Relaxed point defects in C3WTa2 (P-6m2)

Each is one defect in a periodic cell, named by the atoms that it adds and removes. Nearby atoms may have rearranged, and its site needn't be the most stable one. Unless it was free, the lattice is the bulk crystal's, which may come from another functional.

Cu in place of one Ta atom (C54CuTa35W18), relaxed in r2SCAN:
108
Lattice="-9.1675 0 0 4.5838 -7.9393 0 0 0 16.1749" pbc="T T T"
C -1.531 -6.177 0.002
C 1.531 -6.177 0.002
C 0 -3.526 0.002
W -3.062 -7.061 1.407
W 0 -7.061 1.393
W 3.062 -7.061 1.407
W -4.584 -4.398 1.371
W -1.531 -4.409 1.393
W 1.531 -4.409 1.393
W -6.101 -1.771 1.371
W -3.067 -1.771 1.371
W 0 -1.757 1.407
C -4.584 -6.158 2.658
C -1.531 -6.177 2.679
C 1.531 -6.177 2.679
C -6.111 -3.528 2.673
C -3.057 -3.528 2.673
C 0 -3.525 2.679
C -7.625 -0.891 2.658
C -4.584 -0.883 2.673
C -1.543 -0.891 2.658
Ta -1.586 -7.936 4.045
Ta 1.586 -7.936 4.045
Ta -3.081 -5.345 4.045
Ta 3.081 -5.345 4.045
Ta -4.584 -2.646 4.025
Ta -1.496 -2.598 4.045
Ta 1.496 -2.598 4.045
Ta 0 -5.293 4.079
Cu 0 0 4.264
C 0 -7.064 5.286
C -3.032 -7.044 5.315
C 3.032 -7.044 5.315
C -4.584 -4.416 5.285
C -1.534 -4.407 5.286
C 1.534 -4.407 5.286
C -6.116 -1.762 5.285
C -3.051 -1.762 5.285
C 0 -1.791 5.315
Ta -4.584 -6.178 6.642
Ta -6.113 -3.529 6.639
Ta -3.054 -3.529 6.639
Ta -7.642 -0.881 6.642
Ta -4.584 -0.88 6.639
Ta -1.525 -0.881 6.642
Ta -1.506 -6.163 6.665
Ta 1.506 -6.163 6.665
Ta 0 -3.553 6.665
C -3.053 -7.055 8.088
C 0 -7.056 8.097
C 3.053 -7.055 8.088
C -4.584 -4.414 8.088
C -1.527 -4.411 8.097
C 1.527 -4.411 8.097
C -6.114 -1.763 8.088
C -3.053 -1.763 8.088
C 0 -1.768 8.088
Ta -4.584 -6.178 9.531
Ta -1.528 -6.175 9.543
Ta 1.528 -6.175 9.543
Ta -6.111 -3.528 9.53
Ta -3.056 -3.528 9.53
Ta 0 -3.529 9.543
Ta -7.642 -0.881 9.531
Ta -4.584 -0.883 9.53
Ta -1.525 -0.881 9.531
C -3.056 -7.057 10.883
C 0 -7.056 10.884
C 3.056 -7.057 10.883
C -4.584 -4.412 10.879
C -1.527 -4.411 10.884
C 1.527 -4.411 10.884
C -6.113 -1.764 10.879
C -3.055 -1.764 10.879
C 0 -1.764 10.883
Ta -6.111 -5.292 12.113
Ta -3.057 -5.292 12.113
Ta 0 -5.293 12.118
Ta -7.638 -2.646 12.113
Ta -4.584 -2.646 12.105
Ta -1.529 -2.646 12.113
Ta -6.112 -0.001 12.113
Ta -3.056 -0.001 12.113
Ta 0 0 12.114
C -4.584 -6.176 13.492
C -1.529 -6.176 13.493
C 1.529 -6.176 13.493
C -6.113 -3.529 13.487
C -3.055 -3.529 13.487
C 0 -3.527 13.493
C -7.641 -0.882 13.492
C -4.584 -0.881 13.487
C -1.527 -0.882 13.492
W -3.058 -7.058 14.785
W 0 -7.057 14.783
W 3.058 -7.058 14.785
W -4.584 -4.412 14.771
W -1.528 -4.411 14.783
W 1.528 -4.411 14.783
W -6.112 -1.764 14.771
W -3.055 -1.764 14.771
W 0 -1.762 14.785
C -4.584 -6.174 16.173
C -6.114 -3.53 16.163
C -3.053 -3.53 16.163
C -7.639 -0.883 16.173
C -4.584 -0.879 16.163
C -1.529 -0.883 16.173

Cu in place of one W atom (C54CuTa36W17), relaxed in r2SCAN:
108
Lattice="-9.1675 0 0 4.5838 -7.9393 0 0 0 16.1749" pbc="T T T"
C -3.056 -3.534 0.01
C -4.589 -0.879 0.01
C -1.523 -0.879 0.01
Cu -3.056 -7.057 1.369
W 0.019 -7.046 1.4
W 3.036 -7.046 1.4
W -4.603 -4.4 1.4
W -1.508 -4.4 1.4
W 1.528 -4.411 1.392
W -6.112 -1.787 1.4
W -3.056 -1.764 1.391
W 0 -1.787 1.4
C 1.528 -6.176 2.682
C -4.639 -6.143 2.701
C -1.473 -6.143 2.701
C -6.111 -3.528 2.682
C -3.056 -3.525 2.676
C -0.001 -3.528 2.682
C -7.64 -0.946 2.701
C -4.581 -0.884 2.676
C -1.531 -0.884 2.676
Ta -4.566 -7.929 3.99
Ta -1.545 -7.929 3.99
Ta -3.056 -5.313 3.99
Ta 1.528 -7.938 4.065
Ta 0.009 -5.287 4.079
Ta 3.046 -5.287 4.079
Ta 1.528 -2.657 4.079
Ta -4.585 -2.647 4.065
Ta -1.527 -2.647 4.065
C -3.056 -7.057 5.273
C -0.007 -7.06 5.289
C 3.063 -7.06 5.289
C -4.578 -4.416 5.289
C -1.534 -4.416 5.289
C 1.528 -4.411 5.338
C -6.113 -1.756 5.289
C -3.056 -1.764 5.297
C 0.001 -1.756 5.289
Ta -4.579 -6.178 6.634
Ta -1.533 -6.178 6.634
Ta -3.056 -3.532 6.633
Ta -7.64 -0.876 6.634
Ta -4.587 -0.88 6.633
Ta -1.525 -0.88 6.633
Ta 1.528 -6.182 6.651
Ta -6.105 -3.525 6.651
Ta -0.006 -3.525 6.651
C -3.056 -7.057 8.085
C -0.001 -7.056 8.088
C 3.057 -7.056 8.088
C -4.584 -4.412 8.088
C -1.528 -4.412 8.088
C 1.528 -4.411 8.094
C -6.113 -1.764 8.088
C -3.056 -1.764 8.086
C 0.002 -1.764 8.088
Ta -4.583 -6.175 9.534
Ta -1.528 -6.175 9.534
Ta 1.528 -6.173 9.539
Ta -6.113 -3.529 9.539
Ta -3.056 -3.531 9.532
Ta 0.001 -3.529 9.539
Ta -7.64 -0.882 9.534
Ta -4.586 -0.881 9.532
Ta -1.526 -0.881 9.532
C -3.056 -7.057 10.89
C -0.002 -7.056 10.886
C 3.058 -7.056 10.886
C -4.583 -4.413 10.886
C -1.528 -4.413 10.886
C 1.528 -4.411 10.892
C -6.114 -1.763 10.886
C -3.056 -1.764 10.881
C 0.002 -1.763 10.886
Ta -3.056 -5.29 12.122
Ta 0 -5.293 12.124
Ta 3.055 -5.293 12.124
Ta -4.583 -2.646 12.111
Ta -1.528 -2.646 12.111
Ta 1.528 -2.647 12.124
Ta -6.109 -0.001 12.122
Ta -3.056 0 12.111
Ta -0.002 -0.001 12.122
C -4.572 -6.182 13.515
C -1.539 -6.182 13.515
C 1.528 -6.181 13.489
C -6.107 -3.526 13.489
C -3.056 -3.524 13.493
C -0.005 -3.526 13.489
C -7.64 -0.869 13.515
C -4.58 -0.885 13.493
C -1.532 -0.885 13.493
W 0.011 -7.047 14.785
W 3.044 -7.047 14.785
W -4.599 -4.406 14.785
W -1.513 -4.406 14.785
W 1.528 -4.411 14.777
W -6.115 -1.779 14.785
W -3.056 -1.764 14.777
W 0.003 -1.779 14.785
W -3.056 -7.057 14.881
C -4.669 -6.126 16.12
C -1.442 -6.126 16.12
C -7.64 -0.981 16.12
C 1.528 -6.156 16.166
C -6.128 -3.538 16.166
C 0.016 -3.538 16.166

Cu in place of one C atom (C53CuTa36W18), relaxed in r2SCAN:
108
Lattice="-9.1675 0 0 4.5838 -7.9393 0 0 0 16.1749" pbc="T T T"
Cu -4.584 -6.175 0
C -1.503 -6.188 0
C 1.503 -6.188 0
C -6.113 -3.501 0
C -3.054 -3.501 0
C 0 -3.529 0
C -7.616 -0.897 0
C -4.584 -0.882 0
C -1.551 -0.897 0
W 0 -7.055 1.397
W -1.518 -4.405 1.394
W 1.518 -4.405 1.394
W -6.114 -1.765 1.397
W -3.054 -1.765 1.397
W 0 -1.776 1.394
W -2.946 -7.121 1.456
W 2.946 -7.121 1.456
W -4.584 -4.284 1.456
C -4.584 -6.175 2.609
C -1.496 -6.163 2.701
C 1.496 -6.163 2.701
C -6.138 -3.507 2.701
C -3.03 -3.507 2.701
C 0 -3.529 2.675
C -7.634 -0.916 2.701
C -4.584 -0.882 2.698
C -1.533 -0.916 2.701
Ta -4.584 -7.926 4.031
Ta -6.1 -5.3 4.031
Ta -3.068 -5.3 4.031
Ta -1.53 -7.938 4.068
Ta 1.53 -7.938 4.068
Ta 0 -5.293 4.06
Ta -4.584 -2.648 4.068
Ta -1.528 -2.646 4.06
Ta 1.528 -2.646 4.06
C -3.06 -7.055 5.291
C 0 -7.059 5.298
C 3.06 -7.055 5.291
C -4.584 -4.415 5.291
C -1.537 -4.416 5.291
C 1.537 -4.416 5.291
C -6.11 -1.764 5.298
C -3.057 -1.764 5.298
C 0 -1.753 5.291
Ta -4.584 -6.175 6.642
Ta -1.528 -6.174 6.644
Ta 1.528 -6.174 6.644
Ta -6.113 -3.53 6.644
Ta -3.055 -3.53 6.644
Ta 0 -3.529 6.646
Ta -7.641 -0.883 6.644
Ta -1.526 -0.883 6.644
Ta -4.584 -0.882 6.651
C -3.056 -7.057 8.087
C 0 -7.058 8.087
C 3.056 -7.057 8.087
C -4.584 -4.411 8.087
C -1.525 -4.409 8.087
C 1.525 -4.409 8.087
C -6.111 -1.764 8.087
C -3.056 -1.764 8.087
C 0 -1.767 8.087
Ta -4.584 -6.175 9.533
Ta -1.528 -6.174 9.531
Ta 1.528 -6.174 9.531
Ta -6.113 -3.53 9.531
Ta -3.055 -3.53 9.531
Ta 0 -3.529 9.529
Ta -7.641 -0.883 9.531
Ta -4.584 -0.882 9.524
Ta -1.526 -0.883 9.531
C -3.06 -7.055 10.884
C 0 -7.059 10.876
C 3.06 -7.055 10.884
C -4.584 -4.415 10.884
C -1.537 -4.416 10.884
C 1.537 -4.416 10.884
C -6.11 -1.764 10.876
C -3.057 -1.764 10.876
C 0 -1.753 10.884
Ta -4.584 -7.926 12.143
Ta -1.53 -7.938 12.106
Ta 1.53 -7.938 12.106
Ta -6.1 -5.3 12.143
Ta -3.068 -5.3 12.143
Ta 0 -5.293 12.115
Ta -4.584 -2.648 12.106
Ta -1.528 -2.646 12.115
Ta 1.528 -2.646 12.115
C -1.496 -6.163 13.474
C 1.496 -6.163 13.474
C -6.138 -3.507 13.474
C -3.03 -3.507 13.474
C 0 -3.529 13.5
C -7.634 -0.916 13.474
C -4.584 -0.882 13.477
C -1.533 -0.916 13.474
C -4.584 -6.175 13.566
W -2.946 -7.121 14.719
W 2.946 -7.121 14.719
W -4.584 -4.284 14.719
W 0 -7.055 14.778
W -1.518 -4.405 14.781
W 1.518 -4.405 14.781
W -6.114 -1.765 14.778
W -3.054 -1.765 14.778
W 0 -1.776 14.781
